Relaxed point defects in Nb37Ge23Hf12 (Pm)

Each is one defect in a periodic cell, named by the atoms that it adds and removes. Nearby atoms may have rearranged, and its site needn't be the most stable one. Unless it was free, the lattice is the bulk crystal's, which may come from another functional.

One Nb vacancy (Ge23Hf12Nb36), relaxed in r2SCAN:
71
Lattice="0 -10.6888 0 -11.0287 0 -0.0076 -8.7936 0 -10.8263" pbc="T T T"
Ge -12.101 -7.112 -10.29
Nb -9.97 -5.344 -10.253
Ge -12.101 -3.577 -10.29
Ge -12.122 0 -10.286
Nb -9.983 -8.909 -10.243
Nb -9.983 -1.78 -10.243
Nb -15.066 -7.124 -9.72
Nb -15.066 -3.565 -9.72
Nb -15.047 0 -9.722
Nb -17.647 -8.908 -9.25
Nb -17.647 -1.781 -9.25
Nb -17.652 -5.344 -9.231
Ge -8.506 -7.128 -8.805
Ge -8.506 -3.56 -8.805
Ge -8.505 0 -8.811
Nb -12.965 -8.902 -8.581
Nb -12.976 -5.344 -8.577
Nb -12.965 -1.787 -8.581
Nb -10.988 -7.124 -7.791
Nb -10.988 -3.565 -7.791
Nb -10.982 0 -7.793
Ge -15.44 -8.904 -7.635
Ge -15.444 -5.344 -7.601
Ge -15.44 -1.785 -7.635
Nb -6.264 -7.136 -7.106
Nb -6.264 -3.553 -7.106
Nb -6.257 0 -7.13
Hf -8.884 -8.909 -6.638
Hf -8.882 -5.344 -6.631
Hf -8.884 -1.78 -6.638
Hf -13.984 -7.141 -6.093
Hf -13.984 -3.547 -6.093
Hf -13.976 0 -6.146
Ge -11.796 -8.905 -6.008
Ge -11.793 -5.344 -6.022
Ge -11.796 -1.784 -6.008
Nb -5.603 -8.893 -4.878
Ge -7.727 -7.129 -4.887
Ge -7.727 -3.56 -4.887
Nb -5.603 -1.796 -4.878
Ge -7.686 0 -4.909
Nb -5.592 -5.344 -4.818
Nb -10.648 -7.124 -4.305
Nb -10.648 -3.565 -4.305
Nb -10.673 0 -4.311
Nb -13.346 -9.002 -3.791
Nb -13.277 -5.344 -3.804
Nb -13.346 -1.687 -3.791
Ge -4.132 -7.163 -3.386
Ge -4.132 -3.526 -3.386
Nb -8.545 -8.938 -3.174
Nb -8.583 -5.344 -3.177
Nb -8.545 -1.751 -3.174
Nb -6.441 0 -2.453
Nb -6.587 -7.123 -2.394
Nb -6.587 -3.566 -2.394
Ge -11.058 -8.914 -2.237
Ge -11.055 -5.344 -2.197
Ge -11.058 -1.775 -2.237
Nb -1.874 -7.141 -1.71
Nb -1.874 -3.548 -1.71
Nb -1.877 0 -1.678
Hf -4.458 -8.884 -1.193
Hf -4.483 -5.344 -1.23
Hf -4.458 -1.805 -1.193
Ge -7.346 -8.934 -0.658
Hf -9.566 -7.142 -0.719
Hf -9.566 -3.547 -0.719
Ge -7.346 -1.755 -0.658
Hf -9.564 0 -0.728
Ge -7.386 -5.344 -0.633
